Relaxed surfaces of GaZn3Pt4 (Pmmm)

Miller indices refer to the conventional cell with roughly a = 11.4 Å, b = 2.9 Å, c = 3.5 Å. A slab's termination, or an adsorbate's site, needn't be the most stable one. Unless it was free, the lattice is the bulk crystal's, which may come from another functional.

A (011) slab (5 Ga, 20 Pt and 15 Zn atoms), relaxed in r2SCAN+rVV10:
40
Lattice="4.5201 0 0 0 11.3157 0 0 0 23.0487" pbc="T T F"
Ga 0.267 0 6.927
Zn 0.243 2.871 7.004
Zn 0.233 5.658 7.014
Zn 0.243 8.445 7.004
Pt 2.532 1.405 7.222
Pt 2.508 4.249 7.222
Pt 2.508 7.066 7.222
Pt 2.532 9.911 7.222
Ga 2.796 0 9.306
Pt 0.515 1.404 9.335
Zn 2.782 2.863 9.341
Pt 0.506 4.243 9.315
Zn 2.782 5.658 9.348
Pt 0.506 7.073 9.315
Zn 2.782 8.453 9.341
Pt 0.515 9.912 9.335
Ga 0.972 0 11.524
Pt 3.232 1.404 11.524
Zn 0.972 2.88 11.524
Pt 3.232 4.245 11.524
Zn 0.972 5.658 11.524
Pt 3.232 7.071 11.524
Zn 0.972 8.436 11.524
Pt 3.232 9.912 11.524
Ga 3.667 0 13.743
Pt 1.429 1.404 13.714
Zn 3.682 2.863 13.708
Pt 1.438 4.243 13.734
Zn 3.681 5.658 13.7
Pt 1.438 7.073 13.734
Zn 3.682 8.453 13.708
Pt 1.429 9.912 13.714
Pt 3.931 1.405 15.827
Pt 3.956 4.249 15.827
Pt 3.956 7.066 15.827
Pt 3.931 9.911 15.827
Zn 1.7 2.871 16.044
Zn 1.711 5.658 16.035
Zn 1.7 8.445 16.044
Ga 1.677 0 16.121

A (401) slab (5 Ga, 20 Pt and 15 Zn atoms), relaxed in r2SCAN+rVV10:
40
Lattice="2.8318 0 0 0 18.0731 0 0 0 23.1319" pbc="T T F"
Zn 0 12.999 6.982
Zn 0 17.484 6.998
Zn 0 3.981 7.072
Ga 0 8.492 7.067
Pt 1.416 1.702 7.217
Pt 1.416 15.227 7.243
Pt 1.416 6.334 7.303
Pt 1.416 10.729 7.293
Zn 0 2.027 9.321
Pt 1.416 4.282 9.326
Zn 0 15.563 9.336
Pt 1.416 17.778 9.273
Ga 0 11.001 9.396
Pt 1.416 13.232 9.377
Zn 0 6.525 9.453
Pt 1.416 8.802 9.502
Zn 0 0.229 11.412
Pt 1.416 2.467 11.5
Pt 1.416 16.008 11.547
Zn 0 4.699 11.566
Pt 1.416 6.93 11.632
Pt 1.416 11.462 11.585
Ga 0 13.735 11.566
Zn 0 9.168 11.72
Pt 1.416 0.596 13.63
Zn 0 2.872 13.679
Ga 0 16.469 13.735
Pt 1.416 5.115 13.806
Zn 0 7.371 13.811
Zn 0 11.907 13.796
Pt 1.416 14.238 13.755
Pt 1.416 9.692 13.859
Pt 1.416 3.063 15.829
Pt 1.416 16.741 15.839
Pt 1.416 7.695 15.915
Pt 1.416 12.244 15.889
Ga 0 0.906 16.065
Zn 0 5.417 16.06
Zn 0 9.986 16.134
Zn 0 14.471 16.15

A (301) slab (8 Ga, 32 Pt and 24 Zn atoms), relaxed in r2SCAN+rVV10:
64
Lattice="5.6636 0 0 0 15.484 0 0 0 24.5186" pbc="T T F"
Zn 0 12.336 7.266
Pt 1.451 14.356 7.564
Pt 4.213 14.356 7.564
Zn 0 0.984 7.711
Zn 2.832 1.041 7.718
Ga 0 5.204 8.318
Pt 1.407 3.099 8.37
Pt 4.256 3.099 8.37
Ga 2.832 5.191 8.369
Zn 0 9.423 8.734
Zn 2.832 9.408 8.702
Pt 1.414 7.248 8.95
Pt 4.25 7.248 8.95
Pt 1.442 11.519 9.18
Pt 4.222 11.519 9.18
Zn 2.832 13.788 9.59
Zn 0 13.864 9.604
Pt 1.421 0.641 10.003
Pt 4.243 0.641 10.003
Zn 0 2.804 10.518
Zn 2.832 2.814 10.512
Pt 1.416 5.042 10.898
Pt 4.248 5.042 10.898
Ga 0 7.207 11.102
Ga 2.832 7.208 11.101
Pt 1.417 9.425 11.217
Pt 4.247 9.425 11.217
Zn 0 11.733 11.358
Zn 2.832 11.735 11.388
Pt 1.414 13.947 11.795
Pt 4.249 13.947 11.795
Zn 0 0.676 12.256
Zn 2.832 0.673 12.263
Pt 1.417 2.887 12.724
Pt 4.246 2.887 12.724
Zn 0 5.099 13.131
Zn 2.832 5.101 13.161
Pt 1.415 7.408 13.302
Pt 4.248 7.408 13.302
Ga 0 9.626 13.417
Ga 2.832 9.626 13.417
Pt 1.416 11.791 13.62
Pt 4.248 11.791 13.62
Zn 0 14.02 14.007
Zn 2.832 14.029 14.001
Pt 1.411 0.708 14.516
Pt 4.253 0.708 14.516
Zn 0 3.046 14.929
Zn 2.832 2.97 14.915
Pt 1.39 5.314 15.339
Pt 4.273 5.314 15.339
Pt 1.418 9.586 15.569
Pt 4.245 9.586 15.569
Zn 0 7.425 15.817
Zn 2.832 7.41 15.784
Ga 0 11.643 16.15
Pt 1.424 13.735 16.148
Pt 4.239 13.735 16.148
Ga 2.832 11.63 16.201
Zn 0 0.309 16.801
Zn 2.832 0.365 16.808
Pt 1.381 2.478 16.954
Pt 4.283 2.478 16.954
Zn 2.832 4.497 17.253

A (100) slab (2 Ga, 8 Pt and 6 Zn atoms), relaxed in r2SCAN+rVV10:
16
Lattice="4.5201 0 0 0.9718 4.4144 0 0 0 25.5357" pbc="T T F"
Ga 0 0 7.384
Pt 2.26 0 8.533
Pt 0.486 2.207 8.533
Zn 2.746 2.207 9.814
Zn 0 0 10.047
Pt 2.26 0 11.364
Pt 0.486 2.207 11.364
Zn 2.746 2.207 12.731
Zn 0 0 12.805
Pt 2.26 0 14.172
Pt 0.486 2.207 14.172
Zn 2.746 2.207 15.489
Zn 0 0 15.721
Pt 2.26 0 17.003
Pt 0.486 2.207 17.003
Ga 2.746 2.207 18.152
